Relaxed surfaces of CoRu7 (P-6m2)

Miller indices refer to the conventional cell with roughly a = 5.4 Å, c = 4.2 Å. A slab's termination, or an adsorbate's site, needn't be the most stable one. Unless it was free, the lattice is the bulk crystal's, which may come from another functional.

A (0001) slab (4 Co and 28 Ru atoms), relaxed in RPBE with the first 16 atoms held:
32
Lattice="5.424 0 0 0 9.3905 0 0 0 20.8279" pbc="T T F"
Ru 2.712 0.023 6.026
Ru 1.38 2.334 6.026
Ru 4.044 2.334 6.026
Ru 0 4.718 6.026
Ru 1.332 7.03 6.026
Ru 4.092 7.03 6.026
Co 0 0.001 6.06
Co 2.712 4.696 6.06
Ru 1.32 0.761 8.096
Ru 4.104 0.761 8.096
Ru 0 3.128 8.096
Ru 2.712 3.174 8.096
Ru 1.392 5.456 8.096
Ru 4.032 5.456 8.096
Ru 2.712 7.824 8.096
Ru 0 7.869 8.096
Co 0 0 10.246
Ru 2.712 0 10.248
Ru 1.355 2.347 10.249
Ru 4.069 2.347 10.249
Ru 0 4.695 10.248
Co 2.712 4.695 10.246
Ru 1.357 7.042 10.249
Ru 4.067 7.042 10.249
Ru 1.345 0.777 12.314
Ru 4.079 0.777 12.314
Ru 0 3.13 12.308
Ru 2.712 3.143 12.313
Ru 1.367 5.472 12.314
Ru 4.057 5.472 12.314
Ru 0 7.838 12.313
Ru 2.712 7.825 12.308

A (0001) slab with H added as an adsorbate (8 Co, 1 H and 56 Ru atoms), relaxed in RPBE with the first 32 atoms held:
65
Lattice="5.424 9.3905 0 -5.424 9.3905 0 0 0 20.8279" pbc="T T F"
Ru 0 4.718 6.026
Ru -1.332 7.03 6.026
Ru 1.332 7.03 6.026
Ru -2.712 9.414 6.026
Ru 2.712 9.414 6.026
Ru -4.044 11.725 6.026
Ru -1.38 11.725 6.026
Ru 1.38 11.725 6.026
Ru 4.044 11.725 6.026
Ru 0 14.109 6.026
Ru -1.332 16.42 6.026
Ru 1.332 16.42 6.026
Co 0 0.001 6.06
Co -2.712 4.696 6.06
Co 2.712 4.696 6.06
Co 0 9.391 6.06
Ru 0 3.128 8.096
Ru -1.392 5.456 8.096
Ru 1.392 5.456 8.096
Ru -2.712 7.824 8.096
Ru 2.712 7.824 8.096
Ru 0 7.869 8.096
Ru -4.104 10.151 8.096
Ru -1.32 10.151 8.096
Ru 1.32 10.151 8.096
Ru 4.104 10.151 8.096
Ru 0 12.519 8.096
Ru -2.712 12.564 8.096
Ru 2.712 12.564 8.096
Ru -1.392 14.846 8.096
Ru 1.392 14.846 8.096
Ru 0 17.26 8.096
Co 0 0.001 10.242
Ru -1.356 2.347 10.242
Ru 1.356 2.347 10.242
Ru 0 4.695 10.246
Ru -4.069 7.043 10.242
Ru -1.356 7.042 10.246
Ru 1.356 7.042 10.246
Ru 4.069 7.043 10.242
Ru -2.713 9.391 10.242
Co 0 9.394 10.242
Ru 2.713 9.391 10.242
Ru -1.356 11.738 10.246
Ru 1.356 11.738 10.246
Co -2.709 14.085 10.241
Ru 0 14.086 10.246
Co 2.709 14.085 10.241
Ru 0 3.118 12.304
Ru -1.391 5.457 12.322
Ru 1.391 5.457 12.322
Ru -2.721 7.83 12.304
Ru 2.721 7.83 12.304
Ru 0 7.866 12.321
Ru -4.081 10.166 12.307
Ru -1.345 10.163 12.308
Ru 1.345 10.163 12.308
Ru 4.081 10.166 12.307
Ru -2.716 12.534 12.308
Ru 0 12.52 12.304
Ru 2.716 12.534 12.308
Ru -1.371 14.864 12.308
Ru 1.371 14.864 12.308
Ru 0 17.23 12.306
H 0 6.263 13.37

A (0001) slab with H added as an adsorbate (8 Co, 1 H and 56 Ru atoms), relaxed in RPBE with the first 32 atoms held:
65
Lattice="5.424 9.3905 0 -5.424 9.3905 0 0 0 20.8279" pbc="T T F"
Ru 0 3.13 6.037
Ru -1.367 5.473 6.027
Ru 1.367 5.473 6.027
Ru -2.712 7.825 6.037
Ru 0 7.84 6.027
Ru 2.712 7.825 6.037
Ru -4.079 10.168 6.027
Ru -1.345 10.168 6.027
Ru 1.345 10.168 6.027
Ru 4.079 10.168 6.027
Ru -2.712 12.535 6.027
Ru 0 12.52 6.037
Ru 2.712 12.535 6.027
Ru -1.367 14.864 6.027
Ru 1.367 14.864 6.027
Ru 0 17.23 6.027
Co 0 0 8.096
Co -2.712 4.696 8.096
Ru 0 4.7 8.096
Co 2.712 4.696 8.096
Ru -1.351 7.041 8.096
Ru 1.351 7.041 8.096
Ru -2.712 9.395 8.096
Co 0 9.391 8.096
Ru 2.712 9.395 8.096
Ru -4.063 11.737 8.096
Ru -1.361 11.737 8.096
Ru 1.361 11.737 8.096
Ru 4.063 11.737 8.096
Ru 0 14.09 8.096
Ru -1.351 16.432 8.096
Ru 1.351 16.432 8.096
Ru 0.002 3.131 10.224
Ru -1.393 5.457 10.247
Ru 1.393 5.458 10.249
Ru -2.711 7.827 10.224
Ru 2.714 7.826 10.232
Ru 0 7.868 10.249
Ru 1.314 10.155 10.242
Ru 0.001 12.521 10.229
Ru 2.713 12.563 10.248
Ru -1.393 14.841 10.242
Ru 1.393 14.849 10.248
Ru -4.107 10.151 10.252
Ru -1.32 10.151 10.253
Ru 4.101 10.155 10.252
Ru -2.713 12.563 10.253
Ru 0 17.254 10.253
Co -2.713 4.696 12.278
Ru -0.001 4.723 12.313
Co 2.71 4.702 12.282
Ru -1.332 7.029 12.313
Ru 1.325 7.025 12.315
Ru -2.706 9.417 12.314
Co 0.004 9.386 12.282
Ru 2.704 9.432 12.337
Co 5.417 9.387 12.304
Ru -4.043 11.731 12.314
Ru -1.38 11.725 12.317
Ru 1.381 11.719 12.311
Ru 4.044 11.748 12.314
Ru -0.005 14.118 12.311
Ru -1.324 16.406 12.337
Ru 1.352 16.409 12.314
H 4.16 8.662 13.298

A (0001) slab with H added as an adsorbate (8 Co, 1 H and 56 Ru atoms), relaxed in RPBE with the first 32 atoms held:
65
Lattice="5.424 9.3905 0 -5.424 9.3905 0 0 0 20.8279" pbc="T T F"
Ru 0 3.13 6.037
Ru -1.367 5.473 6.027
Ru 1.367 5.473 6.027
Ru -2.712 7.825 6.037
Ru 0 7.84 6.027
Ru 2.712 7.825 6.037
Ru -4.079 10.168 6.027
Ru -1.345 10.168 6.027
Ru 1.345 10.168 6.027
Ru 4.079 10.168 6.027
Ru -2.712 12.535 6.027
Ru 0 12.52 6.037
Ru 2.712 12.535 6.027
Ru -1.367 14.864 6.027
Ru 1.367 14.864 6.027
Ru 0 17.23 6.027
Co 0 0 8.096
Co -2.712 4.696 8.096
Ru 0 4.7 8.096
Co 2.712 4.696 8.096
Ru -1.351 7.041 8.096
Ru 1.351 7.041 8.096
Ru -2.712 9.395 8.096
Co 0 9.391 8.096
Ru 2.712 9.395 8.096
Ru -4.063 11.737 8.096
Ru -1.361 11.737 8.096
Ru 1.361 11.737 8.096
Ru 4.063 11.737 8.096
Ru 0 14.09 8.096
Ru -1.351 16.432 8.096
Ru 1.351 16.432 8.096
Ru -0.001 3.132 10.225
Ru -1.392 5.458 10.25
Ru 1.394 5.459 10.246
Ru -2.711 7.824 10.225
Ru 2.712 7.825 10.225
Ru 0.003 7.869 10.247
Ru -4.098 10.156 10.247
Ru -1.317 10.151 10.244
Ru 1.32 10.153 10.249
Ru 0 12.521 10.229
Ru -2.712 12.566 10.245
Ru -1.392 14.848 10.249
Ru 4.106 10.153 10.251
Ru 2.711 12.565 10.253
Ru 1.393 14.846 10.252
Ru 0.001 17.26 10.252
Co -2.709 4.697 12.283
Ru 0.012 4.717 12.312
Co 2.706 4.687 12.279
Ru -1.331 7.043 12.312
Ru 1.333 7.03 12.312
Ru -2.693 9.394 12.34
Co -0.011 9.391 12.279
Ru 2.713 9.42 12.312
Co 5.421 9.389 12.31
Ru -1.373 11.729 12.309
Ru 1.377 11.723 12.315
Ru 4.028 11.735 12.312
Ru -4.055 11.753 12.34
Ru -0.004 14.112 12.314
Ru -1.33 16.421 12.313
Ru 1.332 16.401 12.312
H -4.159 10.121 13.307

A (0001) slab with H added as an adsorbate (8 Co, 1 H and 56 Ru atoms), relaxed in RPBE with the first 32 atoms held:
65
Lattice="5.424 9.3905 0 -5.424 9.3905 0 0 0 20.8279" pbc="T T F"
Ru 0 3.13 6.037
Ru -1.367 5.473 6.027
Ru 1.367 5.473 6.027
Ru -2.712 7.825 6.037
Ru 0 7.84 6.027
Ru 2.712 7.825 6.037
Ru -4.079 10.168 6.027
Ru -1.345 10.168 6.027
Ru 1.345 10.168 6.027
Ru 4.079 10.168 6.027
Ru -2.712 12.535 6.027
Ru 0 12.52 6.037
Ru 2.712 12.535 6.027
Ru -1.367 14.864 6.027
Ru 1.367 14.864 6.027
Ru 0 17.23 6.027
Co 0 0 8.096
Co -2.712 4.696 8.096
Ru 0 4.7 8.096
Co 2.712 4.696 8.096
Ru -1.351 7.041 8.096
Ru 1.351 7.041 8.096
Ru -2.712 9.395 8.096
Co 0 9.391 8.096
Ru 2.712 9.395 8.096
Ru -4.063 11.737 8.096
Ru -1.361 11.737 8.096
Ru 1.361 11.737 8.096
Ru 4.063 11.737 8.096
Ru 0 14.09 8.096
Ru -1.351 16.432 8.096
Ru 1.351 16.432 8.096
Ru 0 3.13 10.225
Ru -2.712 7.825 10.225
Ru 2.712 7.825 10.225
Ru -4.097 10.157 10.248
Ru 4.097 10.157 10.248
Ru 0 12.52 10.226
Ru 0 17.25 10.249
Ru -1.391 5.458 10.251
Ru 1.391 5.458 10.251
Ru 0 7.867 10.252
Ru -1.322 10.15 10.26
Ru 1.322 10.15 10.26
Ru -2.715 12.562 10.261
Ru 2.715 12.562 10.261
Ru -1.393 14.851 10.26
Ru 1.393 14.851 10.26
Co 0 0.005 12.283
Co -2.711 4.699 12.285
Ru 0 4.724 12.318
Co 2.711 4.699 12.285
Ru -1.332 7.029 12.318
Ru 1.332 7.029 12.318
Ru -2.699 9.425 12.315
Co 0 9.391 12.285
Ru 2.699 9.425 12.315
Ru -4.032 11.732 12.315
Ru -1.378 11.726 12.318
Ru 1.378 11.726 12.318
Ru 4.032 11.732 12.315
Ru 0 14.111 12.318
Ru -1.333 16.405 12.316
Ru 1.333 16.405 12.316
H 0 0.02 13.789

A (0001) slab with S added as an adsorbate (8 Co, 56 Ru and 1 S atoms), relaxed in RPBE with the first 32 atoms held:
65
Lattice="5.424 9.3905 0 -5.424 9.3905 0 0 0 20.8279" pbc="T T F"
Ru 0 4.718 6.026
Ru -1.332 7.03 6.026
Ru 1.332 7.03 6.026
Ru -2.712 9.414 6.026
Ru 2.712 9.414 6.026
Ru -4.044 11.725 6.026
Ru -1.38 11.725 6.026
Ru 1.38 11.725 6.026
Ru 4.044 11.725 6.026
Ru 0 14.109 6.026
Ru -1.332 16.42 6.026
Ru 1.332 16.42 6.026
Co 0 0.001 6.06
Co -2.712 4.696 6.06
Co 2.712 4.696 6.06
Co 0 9.391 6.06
Ru 0 3.128 8.096
Ru -1.392 5.456 8.096
Ru 1.392 5.456 8.096
Ru -2.712 7.824 8.096
Ru 2.712 7.824 8.096
Ru 0 7.869 8.096
Ru -4.104 10.151 8.096
Ru -1.32 10.151 8.096
Ru 1.32 10.151 8.096
Ru 4.104 10.151 8.096
Ru 0 12.519 8.096
Ru -2.712 12.564 8.096
Ru 2.712 12.564 8.096
Ru -1.392 14.846 8.096
Ru 1.392 14.846 8.096
Ru 0 17.26 8.096
Ru -1.354 2.344 10.245
Ru 1.356 2.348 10.245
Co -2.712 4.695 10.241
Ru 0.004 4.695 10.245
Co 2.712 4.709 10.217
Ru -4.07 7.046 10.245
Ru -1.355 7.046 10.245
Ru 1.353 7.041 10.243
Ru -2.712 9.39 10.245
Co 0.012 9.384 10.217
Ru 2.712 9.393 10.243
Co 5.412 9.384 10.217
Ru -1.356 11.738 10.245
Ru 1.354 11.735 10.245
Ru -0.004 14.085 10.245
Ru -1.353 16.432 10.243
Ru -0.033 3.149 12.308
Ru -1.37 5.47 12.305
Ru 1.371 5.467 12.3
Ru -2.712 7.788 12.308
Ru -0.003 7.845 12.299
Ru 2.712 7.825 12.299
Ru 1.338 10.165 12.299
Ru 4.085 10.165 12.3
Ru 0.032 12.539 12.308
Ru 2.711 12.537 12.305
Ru -1.372 14.857 12.299
Ru 1.369 14.86 12.305
Ru 0.002 17.235 12.299
Ru -4.095 10.158 12.375
Ru -1.33 10.158 12.375
Ru -2.713 12.552 12.375
S -2.712 10.956 14.078

A (0001) slab with S added as an adsorbate (8 Co, 56 Ru and 1 S atoms), relaxed in RPBE with the first 32 atoms held:
65
Lattice="5.424 9.3905 0 -5.424 9.3905 0 0 0 20.8279" pbc="T T F"
Ru 0 4.718 6.026
Ru -1.332 7.03 6.026
Ru 1.332 7.03 6.026
Ru -2.712 9.414 6.026
Ru 2.712 9.414 6.026
Ru -4.044 11.725 6.026
Ru -1.38 11.725 6.026
Ru 1.38 11.725 6.026
Ru 4.044 11.725 6.026
Ru 0 14.109 6.026
Ru -1.332 16.42 6.026
Ru 1.332 16.42 6.026
Co 0 0.001 6.06
Co -2.712 4.696 6.06
Co 2.712 4.696 6.06
Co 0 9.391 6.06
Ru 0 3.128 8.096
Ru -1.392 5.456 8.096
Ru 1.392 5.456 8.096
Ru -2.712 7.824 8.096
Ru 2.712 7.824 8.096
Ru 0 7.869 8.096
Ru -4.104 10.151 8.096
Ru -1.32 10.151 8.096
Ru 1.32 10.151 8.096
Ru 4.104 10.151 8.096
Ru 0 12.519 8.096
Ru -2.712 12.564 8.096
Ru 2.712 12.564 8.096
Ru -1.392 14.846 8.096
Ru 1.392 14.846 8.096
Ru 0 17.26 8.096
Ru -0.006 4.698 10.246
Ru -1.356 7.034 10.247
Ru 1.354 7.042 10.24
Ru -2.712 9.396 10.246
Ru 2.712 9.392 10.24
Ru -4.062 11.734 10.246
Ru -1.361 11.735 10.247
Ru 1.363 11.742 10.248
Ru 4.061 11.743 10.247
Ru 0.008 14.088 10.249
Co 2.71 14.085 10.218
Ru -1.354 16.432 10.24
Ru 1.356 16.425 10.248
Co 2.712 4.696 10.25
Co 0.001 9.39 10.25
Co 5.422 9.39 10.251
Ru 0.026 3.115 12.299
Ru 1.357 5.467 12.31
Ru -0.009 7.832 12.31
Ru 2.712 7.825 12.295
Ru -2.711 7.854 12.3
Ru -4.096 10.157 12.307
Ru -1.329 10.157 12.307
Ru 1.346 10.175 12.31
Ru 4.078 10.176 12.311
Ru -0.026 12.505 12.3
Ru -2.713 12.553 12.307
Ru -1.359 14.857 12.311
Ru 0.007 17.224 12.311
Ru -1.252 5.537 12.404
Ru 2.713 12.4 12.404
Ru 1.253 14.929 12.404
S -2.711 4.694 13.987

A (0001) slab with S added as an adsorbate (8 Co, 56 Ru and 1 S atoms), relaxed in RPBE with the first 32 atoms held:
65
Lattice="5.424 9.3905 0 -5.424 9.3905 0 0 0 20.8279" pbc="T T F"
Ru 0 3.13 6.037
Ru -1.367 5.473 6.027
Ru 1.367 5.473 6.027
Ru -2.712 7.825 6.037
Ru 0 7.84 6.027
Ru 2.712 7.825 6.037
Ru -4.079 10.168 6.027
Ru -1.345 10.168 6.027
Ru 1.345 10.168 6.027
Ru 4.079 10.168 6.027
Ru -2.712 12.535 6.027
Ru 0 12.52 6.037
Ru 2.712 12.535 6.027
Ru -1.367 14.864 6.027
Ru 1.367 14.864 6.027
Ru 0 17.23 6.027
Co 0 0 8.096
Co -2.712 4.696 8.096
Ru 0 4.7 8.096
Co 2.712 4.696 8.096
Ru -1.351 7.041 8.096
Ru 1.351 7.041 8.096
Ru -2.712 9.395 8.096
Co 0 9.391 8.096
Ru 2.712 9.395 8.096
Ru -4.063 11.737 8.096
Ru -1.361 11.737 8.096
Ru 1.361 11.737 8.096
Ru 4.063 11.737 8.096
Ru 0 14.09 8.096
Ru -1.351 16.432 8.096
Ru 1.351 16.432 8.096
Ru -0.002 3.129 10.229
Ru 1.393 5.457 10.246
Ru -2.712 7.825 10.208
Ru 2.712 7.828 10.229
Ru 1.323 10.155 10.248
Ru 4.101 10.155 10.248
Ru 0.002 12.519 10.229
Ru -2.712 12.564 10.247
Ru 2.712 12.559 10.248
Ru -1.393 14.847 10.246
Ru -1.396 5.463 10.256
Ru -0.007 7.868 10.257
Ru -4.101 10.147 10.257
Ru -1.323 10.147 10.257
Ru 1.396 14.854 10.256
Ru 0.007 17.259 10.257
Ru -0.003 4.721 12.313
Co 2.712 4.696 12.278
Ru 1.332 7.033 12.313
Co 0.046 9.418 12.282
Ru 2.712 9.407 12.311
Co 5.378 9.418 12.282
Ru -4.047 11.723 12.313
Ru -1.377 11.723 12.313
Ru 1.37 11.731 12.312
Ru 4.054 11.731 12.312
Co 2.712 14.034 12.282
Ru 0.003 14.112 12.313
Ru -1.332 16.424 12.313
Ru -1.261 6.988 12.386
Ru -2.712 9.501 12.386
Ru 1.261 16.378 12.386
S -2.712 7.826 13.986

A (0001) slab with H added as an adsorbate (4 Co, 1 H and 28 Ru atoms), relaxed in RPBE with the first 16 atoms held:
33
Lattice="5.424 0 0 0 9.3905 0 0 0 20.8279" pbc="T T F"
Ru 2.712 0.023 6.026
Ru 1.379 2.334 6.026
Ru 4.044 2.334 6.026
Ru 0 4.718 6.026
Ru 1.333 7.03 6.026
Ru 4.091 7.03 6.026
Co 0 0.001 6.06
Co 2.712 4.696 6.06
Ru 1.32 0.761 8.096
Ru 4.104 0.761 8.096
Ru 0 3.128 8.096
Ru 2.712 3.174 8.096
Ru 1.392 5.456 8.096
Ru 4.032 5.456 8.096
Ru 2.712 7.824 8.096
Ru 0 7.869 8.096
Co 0 0 10.246
Ru 1.356 2.346 10.246
Ru 4.068 2.346 10.246
Ru 0 4.695 10.244
Co 2.712 4.698 10.249
Ru 1.356 7.041 10.246
Ru 4.068 7.041 10.246
Ru 2.712 9.389 10.252
Ru 1.324 0.771 12.327
Ru 4.1 0.771 12.327
Ru 0 3.137 12.303
Ru 2.712 3.163 12.324
Ru 1.363 5.474 12.311
Ru 4.061 5.474 12.311
Ru 0 7.829 12.306
Ru 2.712 7.809 12.305
H 2.712 1.566 13.378

A (0001) slab with H added as an adsorbate (4 Co, 1 H and 28 Ru atoms), relaxed in RPBE with the first 16 atoms held:
33
Lattice="5.424 0 0 0 9.3905 0 0 0 20.8279" pbc="T T F"
Ru 2.712 0.023 6.026
Ru 1.379 2.334 6.026
Ru 4.044 2.334 6.026
Ru 0 4.718 6.026
Ru 1.333 7.03 6.026
Ru 4.091 7.03 6.026
Co 0 0.001 6.06
Co 2.712 4.696 6.06
Ru 1.32 0.761 8.096
Ru 4.104 0.761 8.096
Ru 0 3.128 8.096
Ru 2.712 3.174 8.096
Ru 1.392 5.456 8.096
Ru 4.032 5.456 8.096
Ru 2.712 7.824 8.096
Ru 0 7.869 8.096
Ru 2.712 0 10.244
Ru 1.354 2.347 10.244
Ru 4.071 2.347 10.244
Ru 0 4.691 10.248
Co 2.712 4.694 10.245
Ru 1.355 7.045 10.24
Ru 4.07 7.045 10.24
Co 0 9.388 10.254
Ru 1.348 0.781 12.311
Ru 4.076 0.781 12.311
Ru 0 3.112 12.33
Ru 2.712 3.125 12.304
Ru 1.399 5.476 12.336
Ru 4.025 5.476 12.336
Ru 2.712 7.818 12.298
Ru 0 7.862 12.3
H 0 4.762 13.387

A (0001) slab with H added as an adsorbate (4 Co, 1 H and 28 Ru atoms), relaxed in RPBE with the first 16 atoms held:
33
Lattice="5.424 0 0 0 9.3905 0 0 0 20.8279" pbc="T T F"
Ru 1.345 0.778 6.027
Ru 4.079 0.778 6.027
Ru 0 3.13 6.037
Ru 2.712 3.144 6.027
Ru 1.367 5.473 6.027
Ru 4.057 5.473 6.027
Ru 0 7.839 6.027
Ru 2.712 7.825 6.037
Co 0 0 8.096
Ru 2.712 0.005 8.096
Ru 1.361 2.346 8.096
Ru 4.063 2.346 8.096
Ru 0 4.7 8.096
Co 2.712 4.696 8.096
Ru 1.351 7.041 8.096
Ru 4.073 7.041 8.096
Ru 0 3.129 10.242
Ru 2.712 3.18 10.239
Ru 2.712 7.825 10.228
Ru 1.325 0.766 10.252
Ru 4.099 0.766 10.252
Ru 1.394 5.46 10.255
Ru 4.03 5.46 10.255
Ru 0 7.871 10.255
Co 0 0.017 12.3
Ru 2.712 0.006 12.306
Ru 1.391 2.339 12.333
Ru 4.033 2.339 12.333
Ru 0 4.733 12.311
Co 2.712 4.697 12.28
Ru 1.342 7.029 12.311
Ru 4.082 7.029 12.311
H 0 1.449 13.299

A (0001) slab (6 Co and 42 Ru atoms), relaxed in r2SCAN with the first 24 atoms held:
48
Lattice="5.368 0 0 0 9.2977 0 0 0 24.9793" pbc="T T F"
Ru 1.34 0.775 6.018
Ru 4.028 0.775 6.018
Ru 0 3.094 6.034
Ru 2.684 3.091 6.013
Ru 1.344 5.424 6.018
Ru 4.024 5.424 6.018
Ru 0 7.74 6.013
Ru 2.684 7.743 6.034
Co 0 -0.001 8.052
Ru 1.339 2.323 8.056
Ru 4.029 2.323 8.056
Ru 0 4.642 8.055
Co 2.684 4.648 8.052
Ru 1.345 6.971 8.056
Ru 4.023 6.971 8.056
Ru 2.684 9.291 8.055
Ru 1.304 0.753 10.184
Ru 4.064 0.753 10.184
Ru 0 3.098 10.184
Ru 2.684 3.143 10.184
Ru 1.38 5.402 10.184
Ru 3.988 5.402 10.184
Ru 2.684 7.747 10.184
Ru 0 7.792 10.184
Ru 2.684 0.002 12.311
Ru 1.343 2.319 12.31
Ru 4.025 2.319 12.31
Co 2.684 4.645 12.309
Ru 0 4.651 12.311
Ru 1.341 6.967 12.31
Ru 4.027 6.967 12.31
Co 0 9.294 12.309
Ru 1.308 0.758 14.436
Ru 4.06 0.758 14.436
Ru 0 3.098 14.402
Ru 2.684 3.141 14.431
Ru 1.376 5.406 14.436
Ru 3.992 5.406 14.436
Ru 2.684 7.747 14.402
Ru 0 7.79 14.431
Co 0 0 16.456
Ru 2.684 0.023 16.467
Ru 1.369 2.31 16.467
Ru 3.999 2.31 16.467
Co 2.684 4.649 16.456
Ru 0 4.672 16.467
Ru 1.315 6.959 16.467
Ru 4.053 6.959 16.467

A (0001) slab with H added as an adsorbate (12 Co, 1 H and 84 Ru atoms, net moment 0.1 μB), relaxed in r2SCAN with the first 48 atoms held:
97
Lattice="-10.736 0 0 -5.368 -9.2977 0 0 0 24.9793" pbc="T T F"
Ru -13.42 -9.271 6.025
Co -10.736 -9.294 6.036
Ru -8.052 -9.271 6.025
Co -5.368 -9.294 6.036
Ru -14.735 -6.984 6.025
Ru -12.105 -6.984 6.025
Ru -9.367 -6.984 6.025
Ru -6.737 -6.984 6.025
Ru -10.736 -4.622 6.025
Co -8.052 -4.645 6.036
Ru -5.368 -4.622 6.025
Co -2.684 -4.645 6.036
Ru -12.051 -2.336 6.025
Ru -9.421 -2.336 6.025
Ru -6.683 -2.336 6.025
Ru -4.053 -2.336 6.025
Ru -14.796 -8.536 8.057
Ru -12.044 -8.536 8.057
Ru -9.428 -8.536 8.057
Ru -6.676 -8.536 8.057
Ru -13.42 -6.153 8.061
Ru -10.736 -6.196 8.088
Ru -8.052 -6.153 8.061
Ru -5.368 -6.196 8.088
Ru -12.112 -3.887 8.057
Ru -9.36 -3.887 8.057
Ru -6.744 -3.887 8.057
Ru -3.992 -3.887 8.057
Ru -10.736 -1.504 8.061
Ru -8.052 -1.548 8.088
Ru -5.368 -1.504 8.061
Ru -2.684 -1.548 8.088
Ru -12.078 -6.973 10.184
Ru -9.394 -6.973 10.184
Ru -6.71 -6.973 10.184
Ru -4.026 -6.973 10.184
Ru -10.736 -4.648 10.184
Co -8.052 -4.649 10.184
Ru -5.368 -4.648 10.184
Co -2.684 -4.649 10.184
Ru -9.394 -2.325 10.184
Ru -6.71 -2.325 10.184
Ru -4.026 -2.325 10.184
Ru -1.342 -2.325 10.184
Ru -8.052 0.001 10.184
Co -5.368 0 10.184
Ru -2.684 0.001 10.184
Co 0 0 10.184
Ru -14.799 -8.544 12.314
Ru -12.041 -8.544 12.314
Ru -9.43 -8.542 12.32
Ru -6.674 -8.542 12.32
Ru -13.42 -6.153 12.317
Ru -10.734 -6.2 12.307
Ru -8.052 -6.154 12.322
Ru -5.37 -6.2 12.307
Ru -12.115 -3.894 12.314
Ru -9.357 -3.895 12.314
Ru -6.747 -3.895 12.314
Ru -3.989 -3.894 12.314
Ru -8.052 -1.55 12.303
Ru -10.736 -1.505 12.316
Ru -5.368 -1.505 12.316
Ru -2.684 -1.547 12.307
Ru -12.073 -6.972 14.433
Ru -9.399 -6.973 14.441
Ru -6.705 -6.973 14.441
Ru -4.031 -6.972 14.433
Ru -10.738 -4.656 14.433
Ru -5.366 -4.656 14.433
Co -8.052 -4.647 14.442
Co -2.684 -4.648 14.44
Ru -9.388 -2.324 14.435
Ru -6.716 -2.324 14.435
Ru -4.02 -2.325 14.432
Ru -1.348 -2.325 14.432
Co -10.733 -0.002 14.435
Ru -8.052 -0.008 14.435
Co -5.371 -0.002 14.435
Ru -2.684 -0.007 14.444
Ru -14.765 -8.521 16.471
Ru -12.075 -8.521 16.471
Ru -9.424 -8.538 16.489
Ru -6.68 -8.538 16.489
Ru -13.42 -6.205 16.476
Ru -10.745 -6.198 16.46
Ru -8.052 -6.169 16.492
Ru -5.359 -6.198 16.46
Ru -12.078 -3.874 16.474
Ru -9.395 -3.878 16.472
Ru -6.709 -3.878 16.472
Ru -4.026 -3.874 16.474
Ru -10.74 -1.555 16.475
Ru -8.052 -1.555 16.459
Ru -5.364 -1.555 16.475
Ru -2.684 -1.564 16.461
H -8.052 -7.747 17.52

A (0001) slab with H added as an adsorbate (12 Co, 1 H and 84 Ru atoms), relaxed in r2SCAN with the first 48 atoms held:
97
Lattice="-10.736 0 0 -5.368 -9.2977 0 0 0 24.9793" pbc="T T F"
Ru -14.764 -8.523 6.018
Ru -12.076 -8.523 6.018
Ru -9.396 -8.523 6.018
Ru -6.708 -8.523 6.018
Ru -13.42 -6.206 6.013
Ru -10.736 -6.204 6.034
Ru -8.052 -6.206 6.013
Ru -5.368 -6.204 6.034
Ru -12.08 -3.874 6.018
Ru -9.392 -3.874 6.018
Ru -6.712 -3.874 6.018
Ru -4.024 -3.874 6.018
Ru -10.736 -1.557 6.013
Ru -8.052 -1.555 6.034
Ru -5.368 -1.557 6.013
Ru -2.684 -1.555 6.034
Ru -12.075 -6.975 8.056
Ru -9.397 -6.975 8.056
Ru -6.707 -6.975 8.056
Ru -4.029 -6.975 8.056
Ru -10.736 -4.656 8.055
Ru -5.368 -4.656 8.055
Co -8.052 -4.649 8.052
Co -2.684 -4.649 8.052
Ru -9.391 -2.326 8.056
Ru -6.713 -2.326 8.056
Ru -4.023 -2.326 8.056
Ru -1.345 -2.326 8.056
Ru -8.052 -0.007 8.055
Co -5.368 -0.001 8.052
Ru -2.684 -0.007 8.055
Co 0 -0.001 8.052
Ru -14.8 -8.544 10.184
Ru -12.04 -8.544 10.184
Ru -9.432 -8.544 10.184
Ru -6.672 -8.544 10.184
Ru -13.42 -6.155 10.184
Ru -10.736 -6.2 10.184
Ru -8.052 -6.155 10.184
Ru -5.368 -6.2 10.184
Ru -12.116 -3.895 10.184
Ru -9.356 -3.895 10.184
Ru -6.748 -3.895 10.184
Ru -3.988 -3.895 10.184
Ru -8.052 -1.551 10.184
Ru -2.684 -1.551 10.184
Ru -10.736 -1.506 10.184
Ru -5.368 -1.506 10.184
Ru -13.421 -9.293 12.314
Ru -8.051 -9.293 12.314
Ru -14.761 -6.977 12.319
Ru -12.08 -6.975 12.313
Ru -9.392 -6.975 12.313
Ru -6.711 -6.977 12.319
Ru -10.736 -4.644 12.314
Co -8.052 -4.65 12.311
Ru -5.368 -4.644 12.319
Co -2.684 -4.65 12.311
Ru -12.077 -2.328 12.312
Ru -9.395 -2.328 12.312
Ru -6.709 -2.329 12.313
Ru -4.027 -2.329 12.313
Co -5.368 -0.001 12.311
Co 0 -0.001 12.311
Ru -14.795 -8.541 14.434
Ru -12.043 -8.538 14.434
Ru -9.429 -8.538 14.434
Ru -6.677 -8.541 14.434
Ru -13.417 -6.157 14.43
Ru -10.736 -6.199 14.401
Ru -8.055 -6.157 14.43
Ru -5.368 -6.197 14.406
Ru -12.114 -3.89 14.437
Ru -9.358 -3.89 14.437
Ru -6.746 -3.887 14.435
Ru -3.99 -3.887 14.435
Ru -10.736 -1.506 14.432
Ru -8.052 -1.549 14.4
Ru -5.368 -1.507 14.428
Ru -2.684 -1.549 14.4
Ru -13.423 -9.273 16.465
Co -10.736 -9.296 16.45
Ru -8.049 -9.273 16.465
Ru -14.712 -7.001 16.497
Ru -12.106 -6.982 16.465
Ru -9.366 -6.982 16.465
Ru -6.76 -7.001 16.497
Co -13.415 -4.645 16.456
Ru -10.736 -4.629 16.47
Co -8.057 -4.645 16.456
Ru -5.368 -4.591 16.496
Ru -12.055 -2.334 16.468
Ru -9.417 -2.334 16.468
Ru -6.684 -2.337 16.464
Ru -4.052 -2.337 16.464
Co -10.736 -0.003 16.455
H -5.368 -6.197 17.485
